Relaxed structures from a DFT study of interstitial C at the coincidence interface of Si-terminated NiSi2(111) with Si-terminated 3C-SiC(111)

They can include metastable forms and reference structures, such as a clean host or a free molecule. Learned potentials proposed many of the starting structures, and made any amorphous part.

A slab (C53Ni36Si124, net moment 0.1 μB), relaxed in r2SCAN with the first 53 atoms held:
213
Lattice="11.424 0 0 -5.712 9.8935 0 0 0 33.66" pbc="T T F"
Si -5.708 9.89 13.763
Si 3.042 0.821 14.028
Si 6.178 1.5 14.024
Si 9.194 2.215 14.028
Si 0.776 2.957 14.002
Si 3.931 3.791 14.024
Si 7.038 4.592 14.024
Si 4.911 6.846 14.028
Si -3.531 7.741 14.002
Si 2.766 9.078 14.002
Si -1.379 5.365 14.056
Si 1.758 6.009 14.056
Si -0.368 8.403 14.056
C 9.785 0.465 14.499
C 1.231 1.185 14.499
C 6.131 8.232 14.499
C -1.005 3.548 14.603
C 2.133 4.172 14.607
C -3.157 5.958 14.607
C 0.004 6.592 14.64
C 3.144 7.24 14.603
C -2.128 8.987 14.603
C 1.035 9.646 14.607
C 4.431 2.074 14.676
C 7.415 2.792 14.676
C 5.301 5.017 14.676
Si 5.716 3.294 16.214
Si -5.708 9.89 16.165
Si -1.512 3.404 16.433
Si 1.989 3.573 16.428
Si -3.604 6.382 16.428
Si 3.522 6.873 16.433
Si -1.999 9.499 16.433
Si 1.626 9.821 16.428
Si 0.004 6.592 16.542
Ni 3.898 2.085 16.847
Ni 7.672 2.324 16.847
Ni 5.577 5.473 16.847
Ni 0.246 2.234 17.307
Ni -3.891 8.561 17.307
Ni 3.656 8.981 17.307
Ni -1.802 5.4 17.468
Ni 1.938 5.625 17.468
Ni -0.126 8.751 17.468
Si 2.005 0.93 17.752
Si 5.745 1.109 17.826
Si 9.618 1.262 17.752
Si 3.809 4.361 17.826
Si 7.593 4.412 17.826
Si 5.524 7.69 17.752
Si 0.129 4.414 18.026
Si -1.945 7.572 18.026
Si 1.827 7.79 18.026
C 3.072 7.34 5.72
Si 0.01 0.011 6.449
Si 3.083 0.754 6.472
Si 6.165 1.512 6.481
Si 9.211 2.276 6.467
Si 0.879 3.065 6.46
Si 3.966 3.785 6.476
Si 7.037 4.572 6.484
Si -1.304 5.323 6.461
Si -3.516 7.59 6.46
Si -0.447 8.364 6.453
Si 1.822 6.14 6.595
Si 4.748 6.867 6.596
Si 2.655 9.034 6.593
C 9.657 0.462 7.029
C 1.323 1.285 7.045
C 0.039 6.603 7.047
C 6.118 8.111 7.025
C 0.9 9.596 7.048
C 4.404 2.013 7.08
C 7.463 2.788 7.083
C -0.883 3.545 7.053
C 2.219 4.345 7.052
C 5.248 5.092 7.056
C -3.062 5.832 7.075
C -2.201 8.865 7.054
C 3.076 7.349 7.381
Si 9.663 0.487 8.975
Si 1.316 1.275 8.954
Si 4.397 2.024 8.99
Si 7.472 2.785 8.995
Si -0.887 3.553 8.966
Si 2.199 4.319 9.002
Si 5.272 5.075 9.006
Si -3.063 5.831 8.988
Si 0.011 6.593 8.998
Si 6.154 8.113 8.972
Si -2.186 8.872 8.962
Si 0.885 9.618 8.999
Si 3.075 7.341 9.175
C -0.456 1.778 9.534
C -3.939 9.389 9.531
C 4.842 0.244 9.583
C 7.909 0.995 9.585
C 2.631 2.543 9.579
C 5.713 3.297 9.596
C 8.79 4.057 9.592
C 0.434 4.818 9.589
C 6.603 6.343 9.584
C -1.742 7.103 9.586
C 4.407 8.612 9.6
C 3.52 5.558 9.652
C 1.308 7.851 9.652
Si -0.466 1.776 11.438
Si -3.932 9.406 11.436
Si 4.838 0.254 11.507
Si 7.914 0.986 11.504
Si 2.617 2.543 11.499
Si 5.717 3.294 11.515
Si 8.787 4.052 11.508
Si 0.42 4.814 11.515
Si 3.527 5.558 11.546
Si 6.616 6.351 11.503
Si -1.744 7.118 11.512
Si 1.318 7.845 11.549
Si 4.423 8.605 11.478
C 0.013 0.005 11.928
C 3.084 0.788 12.087
C 6.155 1.51 12.11
C 9.202 2.266 12.094
C 0.831 3.032 12.081
C 3.955 3.795 12.125
C 7.04 4.565 12.113
C -1.336 5.34 12.129
C 1.755 6.055 12.141
C 4.866 6.825 12.107
C -3.493 7.655 12.081
C -0.42 8.38 12.142
C 2.673 9.089 12.095
Si 3.832 2.165 19.268
Si 7.633 2.223 19.268
Si 5.682 5.485 19.269
Si 0.051 2.2 19.525
Si -3.821 8.742 19.526
Si 3.781 8.825 19.526
Si -1.874 5.466 19.664
Si 1.914 5.525 19.665
Si -0.032 8.776 19.665
Ni 1.982 1.075 20.2
Ni 5.741 1.156 20.187
Ni 9.498 1.168 20.199
Ni 3.848 4.335 20.187
Ni 7.55 4.383 20.186
Ni 5.66 7.629 20.199
Ni 0.033 4.369 20.397
Ni -1.938 7.671 20.398
Ni 1.908 7.728 20.397
Si 5.712 9.887 20.919
Si 3.842 0.008 21.034
Si 7.623 0.053 21.031
Si 1.951 3.256 21.032
Si 5.712 3.292 21.049
Si 9.491 3.313 21.033
Si 3.803 6.553 21.035
Si 7.561 6.566 21.03
Si 0 6.589 21.108
Si 1.944 1.097 22.548
Si 5.725 1.131 22.549
Si 9.502 1.121 22.547
Si 3.84 4.362 22.549
Si 7.581 4.38 22.548
Si 5.702 7.655 22.547
Si 0.013 4.381 22.674
Si -1.912 7.686 22.675
Si 1.912 7.7 22.674
Ni -5.709 9.887 23.245
Ni 3.839 0.013 23.361
Ni 7.613 0.026 23.366
Ni 1.939 3.282 23.366
Ni 5.715 3.291 23.41
Ni 9.493 3.307 23.36
Ni 0.004 6.589 23.416
Ni 3.814 6.555 23.361
Ni 7.594 6.566 23.364
Si -0.001 2.187 24.093
Si -3.81 8.793 24.092
Si 3.816 8.788 24.093
Si 3.819 2.191 24.181
Si 7.614 2.202 24.18
Si -1.917 5.493 24.161
Si 1.911 5.476 24.163
Si 5.707 5.482 24.181
Si 0.011 8.8 24.161
Si 3.824 0.005 25.732
Si 7.61 0.009 25.733
Si 1.925 3.289 25.734
Si 9.505 3.295 25.731
Si 3.814 6.571 25.733
Si 7.608 6.573 25.732
Si 5.714 9.886 25.657
Si 5.714 3.29 25.765
Si 0.002 6.588 25.767
Ni 0 2.186 26.365
Ni -1.909 5.488 26.44
Ni 1.91 5.483 26.442
Ni -3.81 8.791 26.364
Ni 0.005 8.792 26.441
Ni 3.815 8.788 26.366
Ni 3.813 2.189 26.469
Ni 7.618 2.194 26.468
Ni 5.712 5.488 26.469
Si 1.892 1.084 27.11
Si 9.535 1.084 27.109
Si -0.001 4.374 27.124
Si -1.915 7.697 27.123
Si 1.921 7.693 27.124
Si 5.714 7.703 27.109
Si 5.716 1.092 27.172
Si 3.809 4.387 27.174
Si 7.616 4.391 27.171

A slab (C52Ni36Si124, net moment 1 μB), relaxed in r2SCAN with the first 53 atoms held:
212
Lattice="11.424 0 0 -5.712 9.8935 0 0 0 33.66" pbc="T T F"
Si -5.708 9.89 13.763
Si 3.042 0.821 14.028
Si 6.178 1.5 14.024
Si 9.194 2.215 14.028
Si 0.776 2.957 14.002
Si 3.931 3.791 14.024
Si 7.038 4.592 14.024
Si 4.911 6.846 14.028
Si -3.531 7.741 14.002
Si 2.766 9.078 14.002
Si -1.379 5.365 14.056
Si 1.758 6.009 14.056
Si -0.368 8.403 14.056
C 9.785 0.465 14.499
C 1.231 1.185 14.499
C 6.131 8.232 14.499
C -1.005 3.548 14.603
C 2.133 4.172 14.607
C -3.157 5.958 14.607
C 0.004 6.592 14.64
C 3.144 7.24 14.603
C -2.128 8.987 14.603
C 1.035 9.646 14.607
C 4.431 2.074 14.676
C 7.415 2.792 14.676
C 5.301 5.017 14.676
Si 5.716 3.294 16.214
Si -5.708 9.89 16.165
Si -1.512 3.404 16.433
Si 1.989 3.573 16.428
Si -3.604 6.382 16.428
Si 3.522 6.873 16.433
Si -1.999 9.499 16.433
Si 1.626 9.821 16.428
Si 0.004 6.592 16.542
Ni 3.898 2.085 16.847
Ni 7.672 2.324 16.847
Ni 5.577 5.473 16.847
Ni 0.246 2.234 17.307
Ni -3.891 8.561 17.307
Ni 3.656 8.981 17.307
Ni -1.802 5.4 17.468
Ni 1.938 5.625 17.468
Ni -0.126 8.751 17.468
Si 2.005 0.93 17.752
Si 5.745 1.109 17.826
Si 9.618 1.262 17.752
Si 3.809 4.361 17.826
Si 7.593 4.412 17.826
Si 5.524 7.69 17.752
Si 0.129 4.414 18.026
Si -1.945 7.572 18.026
Si 1.827 7.79 18.026
Si 0.005 0.001 6.499
Si 3.084 0.756 6.508
Si 6.156 1.518 6.526
Si 9.226 2.284 6.509
Si 0.883 3.054 6.503
Si 3.957 3.802 6.523
Si 7.038 4.559 6.527
Si -1.316 5.332 6.507
Si 1.752 6.083 6.508
Si 4.836 6.839 6.505
Si -3.506 7.597 6.503
Si -0.429 8.365 6.507
Si 2.635 9.125 6.503
C 9.665 0.5 7.076
C 1.322 1.275 7.075
C 4.395 2.024 7.107
C 7.472 2.783 7.112
C -0.879 3.555 7.082
C 2.199 4.316 7.103
C 5.279 5.068 7.107
C -3.07 5.828 7.105
C 0.001 6.592 7.102
C 3.073 7.345 7.081
C 6.158 8.115 7.073
C -2.188 8.87 7.081
C 0.881 9.631 7.103
Si 9.664 0.496 8.978
Si 1.319 1.276 8.977
Si 4.394 2.026 9.011
Si 7.473 2.783 9.014
Si -0.883 3.556 8.985
Si 2.194 4.315 9.006
Si 5.28 5.071 9.011
Si -3.066 5.834 9.008
Si 0.003 6.591 9.005
Si 3.075 7.341 8.984
Si 6.163 8.114 8.976
Si -2.183 8.875 8.984
Si 0.882 9.627 9.006
C 4.839 0.248 9.614
C 7.911 0.998 9.61
C -0.452 1.783 9.562
C 2.631 2.542 9.609
C 5.715 3.293 9.624
C 8.791 4.057 9.616
C 0.432 4.819 9.616
C 3.518 5.576 9.615
C 6.605 6.344 9.609
C -1.747 7.106 9.616
C 1.324 7.849 9.615
C 4.396 8.602 9.562
C -3.934 9.393 9.561
Si -0.465 1.776 11.445
Si 4.409 8.594 11.445
Si -3.933 9.407 11.445
Si 4.838 0.254 11.516
Si 7.915 0.986 11.508
Si 2.618 2.545 11.507
Si 5.716 3.294 11.522
Si 8.787 4.053 11.517
Si 0.42 4.815 11.52
Si 3.523 5.575 11.517
Si 6.615 6.352 11.507
Si -1.744 7.12 11.52
Si 1.335 7.841 11.519
C -5.708 9.89 11.931
C 3.082 0.79 12.111
C 6.154 1.511 12.128
C 9.202 2.265 12.111
C 0.831 3.031 12.1
C 3.953 3.806 12.129
C 7.04 4.565 12.128
C -1.336 5.341 12.145
C 1.758 6.057 12.145
C 4.864 6.827 12.111
C -3.494 7.657 12.099
C -0.41 8.378 12.145
C 2.674 9.089 12.1
Si 3.834 2.168 19.267
Si 7.634 2.227 19.265
Si 5.682 5.487 19.267
Si 0.053 2.202 19.525
Si -3.821 8.745 19.526
Si 3.782 8.828 19.525
Si -1.874 5.469 19.664
Si 1.916 5.528 19.665
Si -0.03 8.781 19.665
Ni 1.983 1.078 20.2
Ni 5.743 1.16 20.19
Ni 9.501 1.171 20.199
Ni 3.85 4.338 20.19
Ni 7.551 4.387 20.189
Ni 5.66 7.633 20.199
Ni 0.034 4.37 20.396
Ni -1.938 7.677 20.397
Ni 1.911 7.732 20.397
Si -5.71 9.891 20.922
Si 3.844 0.014 21.037
Si 7.625 0.058 21.032
Si 1.953 3.26 21.033
Si 9.491 3.317 21.034
Si 3.806 6.557 21.037
Si 7.563 6.57 21.031
Si 5.714 3.297 21.053
Si 0.002 6.594 21.106
Si 1.947 1.105 22.549
Si 9.506 1.129 22.547
Si 7.584 4.388 22.55
Si 5.705 7.664 22.547
Si 5.73 1.14 22.551
Si 3.844 4.37 22.551
Si 0.016 4.389 22.674
Si -1.909 7.696 22.674
Si 1.917 7.709 22.674
Ni 0.007 0.002 23.249
Ni 3.843 0.023 23.365
Ni 7.618 0.035 23.368
Ni 1.942 3.29 23.367
Ni 5.719 3.301 23.414
Ni 9.497 3.315 23.361
Ni 0.008 6.599 23.414
Ni 3.819 6.564 23.364
Ni 7.598 6.576 23.364
Si 0.003 2.196 24.095
Si -3.805 8.802 24.095
Si 3.82 8.798 24.096
Si 3.823 2.201 24.184
Si 7.619 2.212 24.183
Si -1.913 5.503 24.16
Si 1.916 5.485 24.163
Si 5.712 5.492 24.183
Si 0.016 8.81 24.163
Si 0.007 0.004 25.659
Si 3.829 0.018 25.735
Si 7.615 0.021 25.735
Si 1.93 3.301 25.735
Si 9.51 3.307 25.732
Si 3.819 6.583 25.734
Si 7.613 6.585 25.732
Si 5.719 3.303 25.768
Si 0.008 6.6 25.767
Ni 0.006 2.198 26.368
Ni -1.903 5.501 26.439
Ni 1.915 5.495 26.443
Ni -3.804 8.803 26.368
Ni 0.011 8.804 26.444
Ni 3.821 8.8 26.37
Ni 3.818 2.202 26.474
Ni 7.624 2.206 26.472
Ni 5.718 5.501 26.471
Si 1.897 1.096 27.112
Si 9.54 1.096 27.112
Si 0.004 4.386 27.125
Si -1.91 7.708 27.125
Si 1.926 7.705 27.126
Si 5.72 7.715 27.112
Si 5.721 1.104 27.174
Si 3.815 4.401 27.176
Si 7.622 4.403 27.173

A slab (C52Ni36Si124, net moment 12.8 μB), relaxed in r2SCAN with the first 53 atoms held:
212
Lattice="11.424 0 0 -5.712 9.8935 0 0 0 33.66" pbc="T T F"
Si -5.708 9.89 13.764
Si 3.042 0.821 14.028
Si 6.178 1.5 14.024
Si 9.194 2.215 14.028
Si 0.776 2.957 14.002
Si 3.931 3.791 14.024
Si 7.038 4.592 14.024
Si 4.911 6.846 14.028
Si -3.531 7.741 14.002
Si 2.766 9.078 14.002
Si -1.379 5.364 14.056
Si 1.758 6.009 14.056
Si -0.368 8.403 14.056
C 9.785 0.465 14.499
C 1.231 1.185 14.499
C 6.131 8.232 14.499
C -1.005 3.548 14.603
C 2.133 4.172 14.607
C -3.157 5.958 14.607
C 0.004 6.592 14.64
C 3.144 7.24 14.603
C -2.128 8.987 14.603
C 1.035 9.646 14.607
C 4.431 2.074 14.676
C 7.415 2.792 14.676
C 5.301 5.017 14.676
Si 5.716 3.294 16.214
Si -5.708 9.89 16.165
Si -1.512 3.404 16.433
Si 1.989 3.573 16.428
Si -3.604 6.383 16.428
Si 3.522 6.873 16.433
Si -1.999 9.499 16.433
Si 1.626 9.821 16.428
Si 0.004 6.592 16.542
Ni 3.898 2.085 16.847
Ni 7.671 2.325 16.847
Ni 5.577 5.473 16.847
Ni 0.246 2.234 17.307
Ni -3.891 8.561 17.307
Ni 3.656 8.981 17.307
Ni -1.802 5.4 17.468
Ni 1.938 5.625 17.468
Ni -0.126 8.751 17.468
Si 2.005 0.93 17.752
Si 5.745 1.109 17.826
Si 9.618 1.262 17.752
Si 3.809 4.361 17.826
Si 7.593 4.412 17.826
Si 5.524 7.69 17.752
Si 0.129 4.414 18.026
Si -1.945 7.572 18.026
Si 1.827 7.79 18.026
Si 3.086 0.76 6.504
Si 6.155 1.518 6.52
Si 9.225 2.283 6.504
Si 0.881 3.048 6.499
Si 3.958 3.802 6.52
Si 7.034 4.562 6.52
Si -1.316 5.331 6.501
Si 1.756 6.079 6.501
Si 4.836 6.839 6.504
Si -3.505 7.604 6.499
Si -0.429 8.366 6.501
Si 2.635 9.124 6.499
Si -5.708 9.89 6.496
C 9.666 0.501 7.077
C 1.322 1.27 7.077
C 4.398 2.026 7.109
C 7.473 2.787 7.109
C -0.879 3.556 7.082
C 2.197 4.31 7.102
C 5.277 5.069 7.109
C -3.07 5.833 7.102
C 0.004 6.592 7.098
C 3.075 7.346 7.082
C 6.159 8.112 7.077
C -2.185 8.875 7.082
C 0.883 9.633 7.102
Si 9.664 0.497 8.979
Si 1.319 1.273 8.979
Si 4.395 2.027 9.013
Si 7.473 2.784 9.013
Si -0.882 3.557 8.985
Si 2.193 4.313 9.006
Si 5.278 5.071 9.013
Si -3.065 5.835 9.007
Si 0.004 6.592 9.003
Si 3.075 7.342 8.986
Si 6.164 8.112 8.979
Si -2.182 8.877 8.986
Si 0.883 9.628 9.007
C 4.84 0.248 9.614
C 7.911 1 9.609
C -0.451 1.783 9.562
C 2.631 2.54 9.609
C 5.716 3.294 9.624
C 8.791 4.059 9.614
C 0.433 4.819 9.614
C 3.516 5.575 9.614
C 6.605 6.342 9.609
C -1.746 7.107 9.614
C 1.324 7.85 9.614
C 4.396 8.602 9.562
C -3.933 9.391 9.562
Si -0.465 1.776 11.446
Si 4.409 8.594 11.447
Si -3.933 9.406 11.447
Si 4.838 0.254 11.517
Si 7.914 0.986 11.508
Si 2.618 2.544 11.508
Si 5.716 3.294 11.523
Si 8.787 4.054 11.517
Si 0.421 4.815 11.52
Si 3.522 5.574 11.517
Si 6.615 6.352 11.508
Si -1.744 7.119 11.52
Si 1.334 7.841 11.52
C -5.708 9.89 11.931
C 3.082 0.789 12.11
C 6.154 1.512 12.128
C 9.202 2.266 12.11
C 0.831 3.031 12.099
C 3.953 3.806 12.128
C 7.04 4.565 12.128
C -1.336 5.341 12.144
C 1.757 6.057 12.144
C 4.863 6.827 12.11
C -3.494 7.656 12.099
C -0.41 8.378 12.144
C 2.674 9.089 12.099
Si 3.834 2.168 19.267
Si 7.634 2.227 19.266
Si 5.682 5.487 19.267
Si 0.053 2.202 19.526
Si -3.821 8.745 19.526
Si 3.783 8.828 19.526
Si -1.874 5.469 19.664
Si 1.916 5.528 19.664
Si -0.03 8.781 19.664
Ni 1.984 1.078 20.2
Ni 5.743 1.159 20.189
Ni 9.501 1.171 20.199
Ni 3.85 4.337 20.189
Ni 7.551 4.387 20.188
Ni 5.661 7.633 20.199
Ni 0.034 4.37 20.397
Ni -1.937 7.676 20.397
Ni 1.912 7.731 20.397
Si -5.71 9.891 20.92
Si 3.844 0.013 21.035
Si 7.625 0.058 21.032
Si 1.953 3.26 21.033
Si 9.492 3.317 21.034
Si 3.806 6.556 21.036
Si 7.563 6.569 21.031
Si 5.714 3.296 21.052
Si 0.002 6.593 21.107
Si 1.947 1.103 22.548
Si 9.506 1.127 22.547
Si 7.584 4.385 22.549
Si 5.705 7.661 22.547
Si 5.729 1.137 22.55
Si 3.844 4.367 22.55
Si 0.016 4.387 22.674
Si -1.909 7.693 22.674
Si 1.916 7.706 22.674
Ni 0.007 0 23.247
Ni 3.843 0.02 23.363
Ni 7.617 0.033 23.367
Ni 1.942 3.288 23.367
Ni 5.719 3.298 23.413
Ni 9.496 3.313 23.361
Ni 0.008 6.596 23.415
Ni 3.818 6.561 23.363
Ni 7.598 6.573 23.365
Si 0.003 2.194 24.094
Si -3.806 8.799 24.093
Si 3.82 8.795 24.094
Si 3.823 2.198 24.183
Si 7.618 2.208 24.182
Si -1.913 5.5 24.161
Si 1.915 5.482 24.163
Si 5.711 5.489 24.183
Si 0.015 8.807 24.162
Si 0.006 0 25.658
Si 3.828 0.013 25.733
Si 7.614 0.017 25.734
Si 1.93 3.297 25.735
Si 9.509 3.303 25.732
Si 3.818 6.578 25.733
Si 7.612 6.581 25.732
Si 5.718 3.298 25.767
Si 0.007 6.596 25.767
Ni 0.005 2.193 26.367
Ni -1.904 5.496 26.441
Ni 1.914 5.491 26.444
Ni -3.805 8.799 26.366
Ni 0.01 8.8 26.442
Ni 3.82 8.796 26.368
Ni 3.817 2.197 26.472
Ni 7.623 2.201 26.471
Ni 5.717 5.496 26.471
Si 1.897 1.092 27.111
Si 9.54 1.091 27.111
Si 0.004 4.382 27.125
Si -1.91 7.705 27.124
Si 1.925 7.701 27.125
Si 5.719 7.711 27.111
Si 5.72 1.1 27.174
Si 3.814 4.395 27.175
Si 7.621 4.399 27.173

A slab (C53Ni36Si124, net moment 9.7 μB), relaxed in r2SCAN with the first 53 atoms held:
213
Lattice="11.424 0 0 -5.712 9.8935 0 0 0 33.66" pbc="T T F"
Si -5.708 9.89 13.763
Si 3.042 0.821 14.028
Si 6.178 1.5 14.024
Si 9.194 2.215 14.028
Si 0.776 2.957 14.002
Si 3.931 3.791 14.024
Si 7.038 4.592 14.024
Si 4.911 6.846 14.028
Si -3.531 7.741 14.002
Si 2.766 9.078 14.002
Si -1.379 5.365 14.056
Si 1.758 6.009 14.056
Si -0.368 8.403 14.056
C 9.785 0.465 14.499
C 1.231 1.185 14.499
C 6.131 8.232 14.499
C -1.005 3.548 14.603
C 2.133 4.172 14.607
C -3.157 5.958 14.607
C 0.004 6.592 14.64
C 3.144 7.24 14.603
C -2.128 8.987 14.603
C 1.035 9.646 14.607
C 4.431 2.074 14.676
C 7.415 2.792 14.676
C 5.301 5.017 14.676
Si 5.716 3.294 16.214
Si -5.708 9.89 16.165
Si -1.512 3.404 16.433
Si 1.989 3.573 16.428
Si -3.604 6.382 16.428
Si 3.522 6.873 16.433
Si -1.999 9.499 16.433
Si 1.626 9.821 16.428
Si 0.004 6.592 16.542
Ni 3.898 2.085 16.847
Ni 7.672 2.324 16.847
Ni 5.577 5.473 16.847
Ni 0.246 2.234 17.307
Ni -3.891 8.561 17.307
Ni 3.656 8.981 17.307
Ni -1.802 5.4 17.468
Ni 1.938 5.625 17.468
Ni -0.126 8.751 17.468
Si 2.005 0.93 17.752
Si 5.745 1.109 17.826
Si 9.618 1.262 17.752
Si 3.809 4.361 17.826
Si 7.593 4.412 17.826
Si 5.524 7.69 17.752
Si 0.129 4.414 18.026
Si -1.945 7.572 18.026
Si 1.827 7.79 18.026
C 5.279 5.063 5.74
Si 3.083 0.773 6.463
Si 6.166 1.501 6.473
Si 9.23 2.296 6.464
Si 0.891 3.038 6.459
Si -1.324 5.323 6.459
Si 1.737 6.08 6.453
Si -3.495 7.623 6.451
Si -0.428 8.366 6.468
Si 2.647 9.121 6.458
Si 5.704 9.887 6.455
Si 4.025 3.862 6.613
Si 6.95 4.59 6.613
Si 4.857 6.755 6.598
C 2.234 4.322 7.048
C -3.109 5.835 7.047
C 3.094 7.312 7.03
C 6.152 8.076 7.027
C 9.66 0.507 7.054
C 1.322 1.262 7.055
C 4.42 2.061 7.057
C 7.445 2.812 7.057
C -0.87 3.559 7.059
C -0.009 6.589 7.073
C -2.18 8.889 7.059
C 0.894 9.623 7.078
C 5.276 5.073 7.404
Si 9.665 0.501 8.963
Si 1.317 1.271 8.963
Si 4.402 2.034 9.006
Si 7.468 2.79 9.006
Si -0.879 3.556 8.969
Si 2.202 4.316 8.999
Si -3.073 5.838 8.999
Si 0.003 6.59 8.983
Si 3.079 7.334 8.979
Si 6.163 8.105 8.973
Si -2.183 8.88 8.965
Si 0.886 9.628 8.986
Si 5.28 5.073 9.2
C -0.451 1.783 9.542
C 4.396 8.6 9.538
C -3.937 9.387 9.536
C 4.841 0.253 9.585
C 7.91 1.005 9.582
C 2.635 2.541 9.584
C 8.79 4.061 9.589
C 0.438 4.818 9.587
C 6.618 6.355 9.646
C -1.749 7.106 9.585
C 1.327 7.848 9.585
C 5.721 3.279 9.661
C 3.5 5.58 9.651
Si -0.465 1.776 11.439
Si 4.41 8.594 11.442
Si -3.933 9.407 11.439
Si 4.838 0.255 11.507
Si 7.916 0.987 11.501
Si 2.618 2.544 11.503
Si 8.788 4.054 11.512
Si 0.421 4.814 11.512
Si 3.506 5.579 11.546
Si 6.628 6.365 11.538
Si -1.743 7.119 11.51
Si 1.335 7.842 11.511
Si 5.721 3.278 11.553
C -5.708 9.89 11.918
C 3.084 0.789 12.091
C 6.157 1.501 12.126
C 9.202 2.267 12.094
C 0.831 3.032 12.084
C 3.951 3.804 12.124
C 7.044 4.565 12.125
C -1.335 5.341 12.127
C 1.748 6.06 12.142
C 4.862 6.829 12.106
C -3.485 7.663 12.096
C -0.409 8.378 12.124
C 2.674 9.088 12.082
Si 3.833 2.167 19.268
Si 7.633 2.225 19.267
Si 5.682 5.487 19.269
Si 0.051 2.202 19.526
Si -3.821 8.744 19.526
Si 3.781 8.826 19.526
Si -1.874 5.468 19.664
Si 1.914 5.527 19.665
Si -0.031 8.779 19.665
Ni 1.983 1.077 20.199
Ni 5.741 1.158 20.186
Ni 9.499 1.17 20.199
Ni 3.849 4.337 20.187
Ni 7.551 4.385 20.186
Ni 5.66 7.631 20.198
Ni 0.033 4.371 20.397
Ni -1.937 7.673 20.398
Ni 1.908 7.73 20.397
Si 5.713 9.889 20.918
Si 3.842 0.011 21.033
Si 7.624 0.056 21.03
Si 1.951 3.259 21.031
Si 5.712 3.295 21.049
Si 9.491 3.316 21.032
Si 3.804 6.556 21.034
Si 7.562 6.568 21.029
Si 0.001 6.592 21.107
Si 1.944 1.101 22.547
Si 5.726 1.135 22.548
Si 9.503 1.125 22.546
Si 3.841 4.366 22.549
Si 7.582 4.384 22.548
Si 5.703 7.66 22.546
Si 0.014 4.386 22.674
Si -1.911 7.691 22.675
Si 1.913 7.704 22.674
Ni -5.708 9.891 23.244
Ni 3.84 0.018 23.36
Ni 7.614 0.031 23.365
Ni 1.94 3.286 23.365
Ni 5.716 3.296 23.409
Ni 9.494 3.311 23.359
Ni 0.005 6.594 23.416
Ni 3.815 6.56 23.36
Ni 7.595 6.571 23.363
Si 0 2.192 24.091
Si -3.809 8.797 24.091
Si 3.817 8.793 24.092
Si 3.82 2.196 24.18
Si 7.616 2.207 24.179
Si -1.916 5.497 24.16
Si 1.913 5.48 24.162
Si 5.709 5.487 24.179
Si 0.012 8.805 24.161
Si 3.825 0.011 25.731
Si 7.611 0.015 25.732
Si 1.927 3.295 25.733
Si 9.506 3.301 25.73
Si 3.815 6.576 25.731
Si 7.609 6.579 25.73
Si -5.709 9.892 25.656
Si 5.715 3.296 25.764
Si 0.004 6.594 25.767
Ni 0.002 2.191 26.364
Ni -1.907 5.494 26.439
Ni 1.911 5.489 26.442
Ni -3.808 8.797 26.363
Ni 0.007 8.798 26.441
Ni 3.817 8.794 26.365
Ni 3.814 2.196 26.468
Ni 7.619 2.2 26.467
Ni 5.713 5.494 26.467
Si 1.893 1.09 27.108
Si 9.536 1.09 27.108
Si 0 4.379 27.123
Si -1.914 7.703 27.122
Si 1.922 7.699 27.123
Si 5.715 7.709 27.108
Si 5.717 1.098 27.171
Si 3.811 4.393 27.172
Si 7.617 4.397 27.17
